Relaxed point defects in As2Ga4O9 (Pmna)

Each is one defect in a periodic cell, named by the atoms that it adds and removes. Nearby atoms may have rearranged, and its site needn't be the most stable one. Unless it was free, the lattice is the bulk crystal's, which may come from another functional.

N in place of one O atom (As16Ga32NO71, charge -1), loosely relaxed in r2SCAN:
120
Lattice="11.5865 0 0 5.7932 0 11.1058 5.7932 -11.2839 0" pbc="T T T"
Ga 8.688 -9.501 0.036
Ga 14.482 -9.5 0.037
As 5.792 -7.725 0.043
As 11.585 -7.718 0.042
O 2.941 -5.654 0.012
O 8.646 -5.652 0.012
O 2.982 -0.004 0.021
O 8.625 -0.003 0.018
O 7.125 -8.703 0.809
O 10.247 -8.68 0.807
O 12.922 -8.681 0.807
O 16.044 -8.7 0.81
O 11.585 -2.57 1.449
O 2.917 -2.785 1.536
O 8.669 -2.787 1.537
O 5.792 -2.574 1.482
Ga 8.675 -5.516 1.841
Ga 14.498 -5.515 1.841
As 11.583 -11.224 1.901
As 17.374 -11.221 1.893
O 8.687 -9.797 2.577
O 14.48 -9.796 2.58
O 8.684 -7.19 2.723
O 14.487 -7.189 2.722
Ga 7.239 -8.418 2.77
Ga 10.135 -8.413 2.771
Ga 13.035 -8.41 2.771
Ga 15.93 -8.417 2.772
O 5.792 -7.193 2.825
O 11.583 -7.191 2.823
O 10.14 -4.756 2.771
O 13.029 -4.758 2.767
O 4.344 -4.744 2.827
O 7.241 -4.745 2.825
Ga 4.356 -2.819 2.838
Ga 7.229 -2.819 2.838
Ga 10.136 -2.836 2.767
Ga 13.034 -2.839 2.764
O 4.33 -0.721 2.767
O 7.258 -0.721 2.754
O 10.134 -0.725 2.763
O 13.036 -0.725 2.756
O 11.585 -9.791 2.943
O 17.376 -9.805 2.964
As 8.689 -11.219 3.641
As 14.472 -11.219 3.645
Ga 11.585 -5.532 3.72
Ga 5.793 -5.545 3.752
O 11.586 -2.775 4.023
O 5.792 -2.706 4.097
O 8.721 -2.576 4.111
O 14.448 -2.575 4.108
O 7.354 -8.699 4.733
O 10.022 -8.689 4.736
O 13.147 -8.67 4.735
O 15.816 -8.696 4.735
O 11.652 -11.273 5.385
Ga 11.591 -9.495 5.51
Ga 17.377 -9.492 5.51
As 8.683 -7.722 5.498
As 14.488 -7.714 5.501
O 11.595 0.001 5.535
O 17.382 -5.717 5.572
O 11.586 -5.645 5.552
As 8.753 -3.602 5.579
As 14.424 -3.599 5.578
Ga 11.588 -1.79 5.593
Ga 5.8 -1.765 5.779
O 7.406 -2.724 6.336
O 15.766 -2.708 6.331
O 10.047 -2.595 6.374
O 13.127 -2.598 6.373
O 8.682 -8.692 6.989
O 14.486 -8.691 6.989
O 11.586 -8.512 7.073
O 17.379 -8.508 7.076
Ga 17.38 -5.763 7.406
Ga 11.587 -5.742 7.388
As 8.701 -0.066 7.452
As 14.46 -0.065 7.452
N 5.794 -1.522 7.934
O 11.586 -1.473 8.145
O 10.092 -10.533 8.293
O 13.08 -10.533 8.309
O 15.94 -10.538 8.321
O 18.815 -10.537 8.327
Ga 10.135 -8.453 8.327
Ga 13.035 -8.452 8.329
Ga 15.927 -8.445 8.327
Ga 18.829 -8.446 8.329
O 10.134 -6.527 8.32
O 13.039 -6.527 8.321
O 15.921 -6.537 8.342
O 18.838 -6.537 8.343
O 17.378 -4.151 8.34
O 11.587 -4.086 8.291
Ga 7.211 -2.854 8.312
Ga 10.134 -2.863 8.338
Ga 13.039 -2.863 8.339
Ga 15.962 -2.851 8.308
O 8.683 -4.076 8.41
O 14.491 -4.074 8.407
O 8.717 -1.471 8.532
O 14.454 -1.469 8.532
As 5.79 -0.17 9.076
As 11.581 -0.054 9.203
Ga 8.695 -5.739 9.282
Ga 14.479 -5.736 9.281
O 14.482 -8.507 9.584
O 20.276 -8.508 9.584
O 11.584 -8.676 9.653
O 17.377 -8.7 9.661
O 7.133 -2.59 10.311
O 10.264 -2.588 10.308
O 12.911 -2.587 10.309
O 16.038 -2.591 10.308
As 17.377 -3.552 11.055
As 11.587 -3.549 11.092
Ga 8.694 -1.796 11.07
Ga 14.479 -1.795 11.073

N in place of one O atom (As16Ga32NO71, charge +1, atomic moments summing to 1.3 μB), relaxed in r2SCAN:
120
Lattice="11.5865 0 0 5.7932 0 11.1058 5.7932 -11.2839 0" pbc="T T T"
Ga 8.69 -9.496 0.032
Ga 14.484 -9.495 0.04
As 5.786 -7.729 0.049
As 11.596 -7.731 0.049
O 2.899 -5.641 0.001
O 8.691 -0.001 0.013
O 7.14 -8.673 0.812
O 10.238 -8.671 0.811
O 12.916 -8.697 0.813
O 16.05 -8.694 0.812
O 5.797 -2.588 1.446
O 11.586 -2.587 1.445
O 2.897 -2.781 1.519
O 8.69 -2.838 1.511
Ga 14.483 -5.546 1.827
As 11.588 -11.236 1.896
As 17.385 -11.235 1.896
Ga 8.687 -5.525 2.053
O 8.69 -9.816 2.572
O 14.484 -9.808 2.57
O 14.482 -7.203 2.728
Ga 7.233 -8.449 2.785
Ga 10.146 -8.449 2.784
Ga 13.036 -8.427 2.779
Ga 15.929 -8.425 2.779
O 5.798 -7.206 2.828
O 8.69 -7.223 2.756
O 11.582 -7.206 2.828
O 4.341 -4.765 2.772
O 13.039 -4.765 2.773
O 7.214 -4.747 2.828
O 10.166 -4.747 2.817
Ga 4.342 -2.848 2.776
Ga 7.236 -2.822 2.787
Ga 10.145 -2.822 2.784
Ga 13.039 -2.848 2.777
O 4.347 -0.743 2.765
O 7.254 -0.742 2.756
O 10.131 -0.742 2.752
O 13.037 -0.742 2.769
O 11.591 -9.819 2.962
O 17.374 -9.818 2.962
As 8.694 -11.236 3.642
As 14.487 -11.224 3.639
Ga 5.754 -5.554 3.738
Ga 11.622 -5.554 3.734
O 5.787 -2.772 4.029
O 11.593 -2.771 4.028
O 8.692 -2.577 4.103
O 14.484 -2.575 4.104
O 7.357 -8.719 4.74
O 10.019 -8.717 4.74
O 13.148 -8.702 4.739
O 15.815 -8.699 4.739
Ga 11.587 -9.499 5.515
Ga 17.375 -9.498 5.515
As 8.688 -7.742 5.504
As 14.48 -7.733 5.502
O 11.572 -5.64 5.55
O 17.376 -5.641 5.554
As 8.693 -3.551 5.604
As 14.486 -3.54 5.601
Ga 5.798 -1.785 5.591
Ga 11.585 -1.784 5.589
O 5.826 0 5.552
O 11.553 0 5.553
O 7.359 -2.584 6.366
O 10.025 -2.581 6.367
O 13.153 -2.567 6.365
O 15.816 -2.565 6.366
O 8.69 -8.707 7.002
O 14.483 -8.707 7.002
O 11.579 -8.514 7.077
O 17.386 -8.51 7.076
Ga 11.549 -5.729 7.367
Ga 17.419 -5.728 7.37
As 8.687 -0.058 7.467
As 14.48 -0.046 7.464
O 5.799 -1.465 8.142
O 11.582 -1.464 8.144
O 10.136 -10.54 8.338
O 18.826 -10.539 8.339
Ga 13.028 -8.462 8.319
Ga 15.938 -8.46 8.32
Ga 10.134 -8.433 8.329
Ga 18.832 -8.433 8.33
O 10.136 -6.516 8.334
O 13.01 -6.536 8.273
O 15.963 -6.535 8.283
O 18.834 -6.517 8.333
O 11.592 -4.078 8.278
O 17.376 -4.076 8.279
Ga 7.244 -2.857 8.327
Ga 10.138 -2.857 8.327
Ga 13.027 -2.834 8.321
Ga 15.94 -2.834 8.321
O 13.043 -10.541 8.353
O 15.919 -10.54 8.351
O 8.691 -4.08 8.377
O 14.484 -4.059 8.35
O 8.69 -1.474 8.536
O 14.483 -1.467 8.533
Ga 14.484 -5.759 9.05
As 5.789 -0.048 9.209
As 11.586 -0.047 9.21
Ga 8.691 -5.736 9.279
O 20.276 -8.501 9.587
O 14.482 -8.443 9.594
O 11.588 -8.693 9.66
O 17.377 -8.695 9.66
O 7.124 -2.587 10.293
O 10.257 -2.587 10.293
O 12.934 -2.609 10.294
O 16.034 -2.609 10.294
O 14.484 -11.281 11.092
N 14.477 -5.642 11.104
As 11.578 -3.551 11.057
As 17.389 -3.552 11.057
Ga 8.69 -1.787 11.066
Ga 14.484 -1.786 11.072

N in place of one O atom (As16Ga32NO71, atomic moments summing to 0.7 μB), loosely relaxed in r2SCAN:
120
Lattice="11.5865 0 0 5.7932 0 11.1058 5.7932 -11.2839 0" pbc="T T T"
Ga 8.678 -9.49 0.032
Ga 14.477 -9.496 0.04
As 11.584 -7.725 0.05
O 2.9 -5.643 0
N 8.597 -5.64 0
O 8.605 -0.003 0.006
As 5.778 -7.714 0.051
O 7.131 -8.66 0.813
O 10.245 -8.701 0.808
O 12.916 -8.693 0.815
O 16.05 -8.723 0.81
O 5.805 -2.601 1.448
O 11.59 -2.592 1.449
O 2.899 -2.787 1.519
O 8.688 -2.809 1.521
Ga 14.486 -5.548 1.83
As 11.601 -11.238 1.899
As 17.39 -11.238 1.898
Ga 8.681 -5.55 1.89
O 8.684 -9.82 2.569
O 14.48 -9.82 2.579
O 14.484 -7.209 2.72
O 10.133 -0.748 2.749
Ga 7.235 -8.43 2.779
Ga 10.136 -8.44 2.775
Ga 13.034 -8.428 2.778
Ga 15.929 -8.433 2.774
O 5.789 -7.208 2.832
O 8.69 -7.216 2.759
O 11.58 -7.213 2.824
O 4.344 -4.769 2.781
O 10.136 -4.764 2.809
O 13.036 -4.774 2.776
Ga 4.35 -2.854 2.771
Ga 7.246 -2.86 2.791
Ga 10.143 -2.854 2.778
Ga 13.041 -2.861 2.779
O 7.244 -0.751 2.779
O 4.34 -0.746 2.751
O 13.031 -0.748 2.786
O 7.251 -4.768 2.854
O 11.588 -9.822 2.967
O 17.379 -9.821 2.967
As 8.698 -11.237 3.639
As 14.493 -11.237 3.646
Ga 5.78 -5.552 3.74
Ga 11.588 -5.552 3.721
O 5.789 -2.772 4.031
O 11.59 -2.779 4.03
O 8.698 -2.571 4.112
O 14.488 -2.581 4.102
O 7.357 -8.72 4.741
O 10.017 -8.715 4.739
O 13.149 -8.699 4.738
O 15.816 -8.694 4.735
Ga 11.586 -9.496 5.511
Ga 17.375 -9.496 5.515
As 8.687 -7.738 5.5
As 14.483 -7.728 5.504
O 11.569 -5.639 5.543
O 17.358 -5.644 5.562
As 8.695 -3.555 5.601
As 14.487 -3.544 5.604
Ga 5.797 -1.787 5.594
Ga 11.585 -1.788 5.591
O 5.807 0.001 5.554
O 11.51 0 5.554
O 7.359 -2.585 6.367
O 10.025 -2.588 6.371
O 13.154 -2.565 6.362
O 15.815 -2.566 6.367
O 8.694 -8.701 7.001
O 14.489 -8.711 6.994
O 11.581 -8.51 7.074
O 17.383 -8.503 7.075
Ga 11.575 -5.73 7.366
Ga 17.382 -5.731 7.385
As 8.698 -0.044 7.456
As 14.491 -0.045 7.462
O 5.797 -1.459 8.137
O 11.59 -1.461 8.137
O 10.134 -10.537 8.349
O 13.036 -10.531 8.326
O 18.824 -10.534 8.317
Ga 10.141 -8.427 8.333
Ga 13.037 -8.424 8.314
Ga 15.935 -8.427 8.327
Ga 18.833 -8.423 8.325
O 10.138 -6.512 8.325
O 13.045 -6.516 8.252
O 15.93 -6.517 8.298
O 18.83 -6.509 8.328
O 11.584 -4.073 8.274
O 14.485 -4.066 8.347
O 17.375 -4.069 8.281
Ga 7.242 -2.854 8.328
Ga 13.031 -2.851 8.326
Ga 10.137 -2.85 8.331
Ga 15.931 -2.842 8.329
O 15.926 -10.535 8.353
O 8.691 -4.073 8.387
O 8.689 -1.462 8.524
O 14.48 -1.461 8.533
Ga 14.474 -5.732 9.217
As 5.806 -0.043 9.208
As 11.598 -0.044 9.208
Ga 8.693 -5.735 9.275
O 14.48 -8.474 9.585
O 20.277 -8.497 9.586
O 11.595 -8.681 9.657
O 17.382 -8.691 9.656
O 7.124 -2.589 10.291
O 10.259 -2.556 10.294
O 12.927 -2.619 10.292
O 16.039 -2.579 10.296
O 14.397 -11.279 11.1
As 11.574 -3.566 11.053
As 17.377 -3.555 11.054
Ga 8.685 -1.786 11.066
Ga 14.473 -1.792 11.075

N in place of one O atom (As16Ga32NO71, charge +3), loosely relaxed in r2SCAN:
120
Lattice="11.5865 0 0 5.7932 0 11.1058 5.7932 -11.2839 0" pbc="T T T"
O 8.711 -5.688 0.017
Ga 8.662 -9.503 0.064
Ga 14.47 -9.338 0.119
As 5.827 -7.688 0.095
As 11.537 -7.731 0.057
O 12.853 -8.767 0.825
O 10.219 -8.708 0.819
O 16.078 -8.678 0.847
O 7.121 -8.693 0.858
O 5.8 -2.587 1.418
O 11.628 -2.559 1.392
O 2.894 -2.764 1.509
O 8.725 -2.774 1.471
Ga 8.699 -5.587 1.848
Ga 14.478 -5.567 1.807
As 11.552 -11.228 1.899
As 17.433 -11.234 1.992
O 14.482 -9.837 2.497
O 8.688 -9.839 2.604
O 14.46 -7.232 2.703
O 4.351 -4.786 2.731
O 7.248 -4.774 2.745
Ga 4.352 -2.883 2.736
Ga 7.257 -2.87 2.723
Ga 10.159 -2.873 2.735
O 7.254 -0.758 2.697
Ga 7.238 -8.443 2.828
Ga 10.126 -8.433 2.803
Ga 13.011 -8.442 2.795
Ga 15.925 -8.411 2.815
O 8.68 -7.223 2.779
O 11.575 -7.223 2.819
O 10.149 -4.773 2.751
O 13.042 -4.775 2.753
Ga 13.061 -2.873 2.768
O 4.35 -0.762 2.775
O 10.146 -0.764 2.758
O 5.798 -7.221 2.888
O 13.018 -0.754 2.921
O 11.567 -9.842 3.006
O 17.363 -9.832 3.072
As 14.474 -11.244 3.592
As 8.742 -11.232 3.694
Ga 11.595 -5.554 3.7
Ga 5.795 -5.526 3.716
O 5.807 -2.823 3.975
O 11.6 -2.806 3.99
O 8.693 -2.586 4.057
O 14.525 -2.606 4.101
O 13.129 -8.759 4.744
O 7.359 -8.813 4.787
O 10.016 -8.697 4.776
O 15.762 -8.724 4.753
Ga 11.564 -9.537 5.508
Ga 17.328 -9.511 5.507
As 8.659 -7.764 5.531
As 14.431 -7.764 5.527
O 11.618 -5.667 5.53
As 8.658 -3.554 5.549
Ga 5.792 -1.805 5.478
Ga 11.59 -1.84 5.545
O 17.335 -5.566 5.551
As 14.513 -3.545 5.594
O 5.632 -0.041 5.673
O 11.152 -0.052 5.756
O 10.044 -2.648 6.311
O 7.365 -2.482 6.33
O 13.178 -2.54 6.337
O 15.863 -2.55 6.397
O 14.442 -8.753 7.022
O 8.687 -8.715 7.046
O 11.599 -8.656 7.146
O 17.364 -8.503 7.065
As 9.22 -0.183 7.131
Ga 11.585 -5.717 7.346
Ga 17.376 -5.708 7.365
As 14.454 -0.009 7.47
O 11.629 -1.475 8.135
O 17.421 -3.949 8.238
O 12.728 -11.119 8.271
O 16.038 -10.551 8.285
Ga 10.124 -8.385 8.349
Ga 15.915 -8.413 8.317
Ga 18.798 -8.402 8.339
Ga 13.013 -8.348 8.341
O 10.14 -6.498 8.292
O 13.024 -6.488 8.324
O 15.923 -6.49 8.335
O 18.805 -6.487 8.316
O 11.621 -4.082 8.259
Ga 15.867 -2.952 8.293
Ga 10.178 -2.916 8.32
Ga 7.347 -2.794 8.257
Ga 13.03 -2.837 8.301
O 8.906 -1.447 8.331
O 18.821 -10.547 8.372
O 8.7 -4.081 8.354
O 14.445 -4.09 8.437
O 9.976 -10.496 8.492
O 14.526 -1.473 8.498
N 6.271 -0.824 8.492
As 11.615 -0.076 9.232
Ga 14.47 -5.759 9.309
Ga 8.681 -5.74 9.263
O 14.437 -8.61 9.542
O 20.248 -8.43 9.621
O 11.577 -8.667 9.694
O 17.342 -8.69 9.656
As 22.377 -11.144 9.962
O 7.184 -2.484 10.202
O 16.15 -2.399 10.194
O 10.266 -2.586 10.279
O 12.921 -2.518 10.271
O 20.691 -11.259 10.897
As 11.599 -3.554 11.038
As 17.463 -3.476 10.984
Ga 14.494 -1.855 11.014
O 14.338 -11.28 11.05
O 20.251 -5.625 11.085
Ga 8.739 -1.763 11.078

N in place of one O atom (As16Ga32NO71, charge +2, atomic moments summing to 0.7 μB), loosely relaxed in r2SCAN:
120
Lattice="11.5865 0 0 5.7932 0 11.1058 5.7932 -11.2839 0" pbc="T T T"
As 5.816 -7.74 0.049
As 11.553 -7.734 0.049
O 8.702 -5.691 0.02
Ga 8.673 -9.517 0.058
Ga 14.47 -9.404 0.086
O 7.123 -8.707 0.837
O 10.228 -8.707 0.81
O 12.876 -8.745 0.817
O 16.061 -8.677 0.829
O 5.814 -2.593 1.437
O 11.62 -2.555 1.415
O 2.915 -2.781 1.536
O 8.739 -2.779 1.465
Ga 8.7 -5.571 1.847
Ga 14.484 -5.557 1.822
As 11.568 -11.23 1.894
As 17.429 -11.229 1.963
O 14.488 -9.828 2.524
O 8.693 -9.827 2.591
O 14.467 -7.221 2.719
Ga 7.268 -2.863 2.741
O 7.263 -0.753 2.71
Ga 7.239 -8.429 2.806
Ga 10.131 -8.428 2.788
Ga 13.022 -8.438 2.784
Ga 15.93 -8.411 2.799
O 8.686 -7.215 2.757
O 11.583 -7.216 2.816
O 4.355 -4.782 2.761
O 7.256 -4.767 2.768
O 10.149 -4.768 2.762
O 13.04 -4.769 2.763
Ga 4.366 -2.877 2.764
Ga 10.161 -2.863 2.764
Ga 13.065 -2.861 2.781
O 4.351 -0.759 2.763
O 10.146 -0.754 2.761
O 5.798 -7.205 2.869
O 13.042 -0.752 2.859
O 11.575 -9.833 2.983
O 17.376 -9.814 3.021
As 14.492 -11.236 3.614
As 8.732 -11.226 3.679
Ga 11.595 -5.553 3.708
Ga 5.8 -5.528 3.738
O 5.818 -2.809 4.002
O 11.607 -2.797 4.005
O 8.697 -2.577 4.075
O 14.523 -2.598 4.117
O 13.131 -8.76 4.739
O 15.781 -8.725 4.749
O 7.361 -8.748 4.763
O 10.019 -8.68 4.756
Ga 11.558 -9.526 5.508
Ga 17.361 -9.515 5.508
As 14.442 -7.78 5.523
As 8.671 -7.74 5.52
O 11.616 -5.676 5.539
Ga 5.797 -1.782 5.507
O 17.337 -5.559 5.575
As 14.512 -3.56 5.595
As 8.648 -3.535 5.584
Ga 11.594 -1.815 5.567
O 5.564 -0.02 5.573
O 11.419 -0.026 5.608
O 10.053 -2.674 6.328
O 13.163 -2.609 6.346
O 15.857 -2.546 6.393
O 7.375 -2.433 6.363
O 14.431 -8.782 7.016
O 8.678 -8.712 7.027
O 11.572 -8.604 7.119
O 17.357 -8.501 7.066
As 8.924 -0.175 7.302
Ga 11.579 -5.749 7.357
Ga 17.367 -5.684 7.395
As 14.416 -0.023 7.434
O 12.899 -11.015 8.099
O 11.604 -1.492 8.112
O 15.954 -10.554 8.306
O 18.786 -10.547 8.34
Ga 10.108 -8.414 8.341
Ga 13.001 -8.403 8.332
Ga 15.907 -8.434 8.314
Ga 18.792 -8.405 8.333
O 10.133 -6.514 8.32
O 13.019 -6.526 8.336
O 15.916 -6.5 8.335
O 18.792 -6.484 8.332
O 11.617 -4.113 8.285
O 17.399 -3.918 8.265
Ga 10.171 -2.936 8.316
Ga 13.016 -2.854 8.312
Ga 15.846 -2.914 8.283
Ga 7.314 -2.735 8.327
O 8.666 -4.078 8.351
O 9.979 -10.573 8.455
O 14.455 -4.086 8.481
O 8.884 -1.499 8.458
O 14.468 -1.482 8.459
N 6.389 -0.801 8.465
As 11.575 -0.082 9.196
Ga 14.461 -5.777 9.311
Ga 8.673 -5.728 9.27
O 14.432 -8.6 9.549
O 20.244 -8.456 9.602
O 11.573 -8.773 9.671
O 17.342 -8.694 9.652
As 5.149 -0.007 9.816
O 16.181 -2.182 10.149
O 7.217 -2.601 10.294
O 10.277 -2.63 10.297
O 12.923 -2.526 10.284
O 20.579 -11.239 10.93
As 17.407 -3.436 11.001
O 20.233 -5.63 11.098
As 11.619 -3.568 11.058
Ga 8.762 -1.785 11.098
Ga 14.451 -1.761 11.055
O 8.571 -0.015 11.08
